Relaxed structures from a DFT study of AlMe2Cl adsorbed on bare zinc-blende ZnS(110)

They can include metastable forms and reference structures, such as a clean host or a free molecule. Learned potentials proposed many of the starting structures, and made any amorphous part.

A slab (AlC2ClH6S30Zn30), relaxed in r2SCAN+rVV10 with the first 24 atoms held:
70
Lattice="11.3905 0 0 0 10.7391 0 0 0 29" pbc="T T F"
S 1.899 3.935 5
S 5.695 3.935 5.001
S 9.492 3.935 5
S 1.899 9.304 5
S 5.695 9.304 5.001
S 9.492 9.304 5
Zn 0 5.002 5.55
Zn 3.797 5.002 5.551
Zn 7.594 5.002 5.551
Zn 0 10.371 5.551
Zn 3.797 10.371 5.551
Zn 7.594 10.371 5.551
S 0 1.351 7.039
S 3.797 1.351 7.039
S 7.594 1.351 7.039
Zn 1.899 2.704 6.959
Zn 5.695 2.704 6.959
Zn 9.492 2.704 6.959
S 0 6.721 7.039
S 3.797 6.72 7.039
S 7.594 6.72 7.039
Zn 1.899 8.074 6.959
Zn 5.695 8.073 6.959
Zn 9.492 8.074 6.959
Zn 3.798 0.005 8.942
S 1.904 4.004 8.938
S 5.691 4 8.94
S 9.495 4.017 8.923
Zn 0.014 5.371 8.927
Zn 3.802 5.378 8.938
Zn 7.58 5.367 8.927
S 1.901 9.376 8.928
S 5.69 9.375 8.926
S 9.489 9.376 8.921
Zn 0.002 10.727 8.933
Zn 7.585 10.732 8.945
S 0.006 1.327 10.831
S 3.798 1.345 10.847
S 7.583 1.321 10.835
Zn 9.478 2.617 10.791
S 7.595 6.734 10.809
S 11.382 6.741 10.808
S 3.804 6.751 10.816
Zn 1.897 2.687 10.897
Zn 5.707 2.687 10.91
Zn 1.897 8.105 10.915
Zn 5.715 8.128 10.926
Zn 9.478 8.125 10.911
Zn 3.786 5.042 12.29
Zn 0.082 5.052 12.282
Zn 7.478 5.055 12.297
Zn 3.821 10.363 12.355
Zn -0.001 10.43 12.471
Zn 7.628 10.578 12.649
S 9.476 4.001 12.733
S 1.909 3.935 12.869
S 5.652 3.938 12.877
S 1.912 9.303 12.877
S 5.725 9.318 12.877
S 9.496 9.283 12.861
H 0.217 1.614 13.661
Cl 7.655 1.392 14.488
C 11.08 1.482 14.615
Al 9.499 2.65 14.726
H 10.786 0.436 14.759
H 0.437 1.708 15.381
H 8.243 4.463 16.027
C 9.178 3.914 16.167
H 9.982 4.652 16.244
H 9.111 3.409 17.135

A slab (AlC2ClH6S30Zn30), relaxed in r2SCAN+rVV10 with the first 24 atoms held:
70
Lattice="11.3905 0 0 0 10.7391 0 0 0 29" pbc="T T F"
S 1.899 3.935 5
S 5.695 3.935 5.001
S 9.492 3.935 5
S 1.899 9.304 5
S 5.695 9.304 5.001
S 9.492 9.304 5
Zn 0 5.002 5.55
Zn 3.797 5.002 5.551
Zn 7.594 5.002 5.551
Zn 0 10.371 5.551
Zn 3.797 10.371 5.551
Zn 7.594 10.371 5.551
S 0 1.351 7.039
S 3.797 1.351 7.039
S 7.594 1.351 7.039
Zn 1.899 2.704 6.959
Zn 5.695 2.704 6.959
Zn 9.492 2.704 6.959
S 0 6.721 7.039
S 3.797 6.72 7.039
S 7.594 6.72 7.039
Zn 1.899 8.074 6.959
Zn 5.695 8.073 6.959
Zn 9.492 8.074 6.959
Zn 3.792 0.009 8.938
Zn 7.58 0.002 8.927
S 1.904 4.006 8.926
S 5.693 4.006 8.929
S 9.495 4.007 8.921
Zn 0.009 5.363 8.944
Zn 3.796 5.374 8.942
Zn 7.592 5.357 8.932
S 1.903 9.369 8.94
S 5.689 9.373 8.938
S 9.49 9.387 8.923
Zn 0.014 10.737 8.926
S -0.001 1.366 10.807
S 3.79 1.381 10.816
S 7.601 1.372 10.808
S 0.011 6.69 10.836
S 3.796 6.714 10.847
S 7.588 6.696 10.829
Zn 9.506 7.986 10.79
Zn 5.696 2.735 10.916
Zn 1.879 2.759 10.926
Zn 9.505 2.756 10.911
Zn 1.887 8.056 10.91
Zn 5.697 8.056 10.896
Zn 0.12 10.427 12.295
Zn 3.808 10.411 12.29
Zn 7.512 10.421 12.282
Zn 3.771 4.994 12.356
Zn 7.593 5.061 12.471
Zn 11.355 5.206 12.648
S 9.512 9.373 12.731
S 1.868 3.948 12.878
S 5.681 3.934 12.877
S 9.486 3.913 12.861
S 1.942 9.307 12.877
S 5.686 9.304 12.87
H 7.397 6.987 13.643
Cl 11.332 6.756 14.491
C 7.91 6.86 14.606
Al 9.494 8.023 14.724
H 8.201 5.814 14.76
H 7.152 7.092 15.359
H 10.76 9.828 16.023
C 9.822 9.284 16.165
H 9.022 10.026 16.245
H 9.889 8.778 17.132

A slab (AlC2ClH6S30Zn30), relaxed in r2SCAN+rVV10 with the first 24 atoms held:
70
Lattice="11.3905 0 0 0 10.7391 0 0 0 29" pbc="T T F"
S 1.899 3.935 5
S 5.695 3.935 5.001
S 9.492 3.935 5
S 1.899 9.304 5
S 5.695 9.304 5.001
S 9.492 9.304 5
Zn 0 5.002 5.55
Zn 3.797 5.002 5.551
Zn 7.594 5.002 5.551
Zn 0 10.371 5.551
Zn 3.797 10.371 5.551
Zn 7.594 10.371 5.551
S 0 1.351 7.039
S 3.797 1.351 7.039
S 7.594 1.351 7.039
Zn 1.899 2.704 6.959
Zn 5.695 2.704 6.959
Zn 9.492 2.704 6.959
S 0 6.721 7.039
S 3.797 6.72 7.039
S 7.594 6.72 7.039
Zn 1.899 8.074 6.959
Zn 5.695 8.073 6.959
Zn 9.492 8.074 6.959
Zn 7.594 0.007 8.934
S 1.899 4.017 8.923
S 5.696 4.007 8.928
S 9.489 4.01 8.926
Zn 7.591 5.376 8.94
Zn 11.381 5.373 8.947
S 1.901 9.375 8.933
S 5.704 9.373 8.931
S 9.485 9.373 8.927
Zn 3.806 10.728 8.927
Zn 11.386 10.723 8.921
Zn 3.808 5.376 8.95
S 3.809 1.342 10.826
S 11.368 1.344 10.813
S 7.595 1.365 10.818
Zn 1.89 2.621 10.783
S 0.002 6.731 10.821
S 3.803 6.729 10.826
S 7.596 6.714 10.845
Zn 5.692 2.729 10.903
Zn 9.494 2.735 10.902
Zn 1.904 8.076 10.91
Zn 5.696 8.075 10.904
Zn 9.492 8.075 10.894
Zn 7.604 4.986 12.337
Zn 3.796 10.361 12.318
Zn 7.582 10.388 12.299
Zn 11.382 10.373 12.305
Zn 3.903 5.226 12.553
Zn 11.332 5.238 12.559
S 1.917 3.967 12.719
S 5.713 3.911 12.867
S 9.509 3.926 12.864
S 1.886 9.318 12.868
S 5.698 9.306 12.867
S 9.48 9.315 12.854
H 11.008 6.959 13.863
C 0.044 6.3 14.633
Cl 3.444 6.333 14.653
Al 1.617 5.049 14.771
H 10.598 5.889 15.201
H 0.545 7.049 15.267
H 0.738 3.206 16.287
C 1.596 3.883 16.314
H 2.498 3.269 16.362
H 1.535 4.45 17.247

A slab (AlC2ClH6S30Zn30), relaxed in r2SCAN+rVV10 with the first 24 atoms held:
70
Lattice="11.3905 0 0 0 10.7391 0 0 0 29" pbc="T T F"
S 1.899 3.935 5
S 5.695 3.935 5.001
S 9.492 3.935 5
S 1.899 9.304 5
S 5.695 9.304 5.001
S 9.492 9.304 5
Zn 0 5.002 5.55
Zn 3.797 5.002 5.551
Zn 7.594 5.002 5.551
Zn 0 10.371 5.551
Zn 3.797 10.371 5.551
Zn 7.594 10.371 5.551
S 0 1.351 7.039
S 3.797 1.351 7.039
S 7.594 1.351 7.039
Zn 1.899 2.704 6.959
Zn 5.695 2.704 6.959
Zn 9.492 2.704 6.959
S 0 6.721 7.039
S 3.797 6.72 7.039
S 7.594 6.72 7.039
Zn 1.899 8.074 6.959
Zn 5.695 8.073 6.959
Zn 9.492 8.074 6.959
Zn 7.595 0.007 8.934
S 1.898 4.017 8.923
S 5.699 4.011 8.926
S 9.492 4.008 8.928
Zn 3.807 5.372 8.948
Zn 7.597 5.376 8.94
Zn 11.38 5.377 8.95
S 1.897 9.375 8.933
S 5.703 9.373 8.927
S 9.485 9.373 8.931
Zn 3.802 10.723 8.92
Zn 11.383 10.728 8.927
S 3.821 1.343 10.813
S 11.38 1.342 10.826
S 7.594 1.365 10.818
Zn 1.909 2.621 10.782
S 3.797 6.731 10.822
S 7.593 6.714 10.845
S 11.386 6.729 10.827
Zn 5.695 2.735 10.901
Zn 9.497 2.729 10.903
Zn 1.895 8.075 10.91
Zn 5.696 8.074 10.894
Zn 9.493 8.075 10.905
Zn 7.586 4.986 12.336
Zn 0.003 10.361 12.318
Zn 3.807 10.372 12.303
Zn 7.607 10.388 12.299
Zn 3.858 5.238 12.561
Zn 11.287 5.224 12.554
S 1.882 3.966 12.72
S 5.681 3.925 12.862
S 9.476 3.911 12.868
S 1.913 9.317 12.869
S 5.709 9.315 12.855
S 9.491 9.307 12.867
H 4.186 6.967 13.864
C 3.76 6.3 14.626
Cl 0.353 6.331 14.653
Al 2.183 5.051 14.771
H 4.596 5.884 15.192
H 3.259 7.042 15.267
H 3.071 3.21 16.278
C 2.216 3.891 16.317
H 1.312 3.281 16.378
H 2.292 4.458 17.248
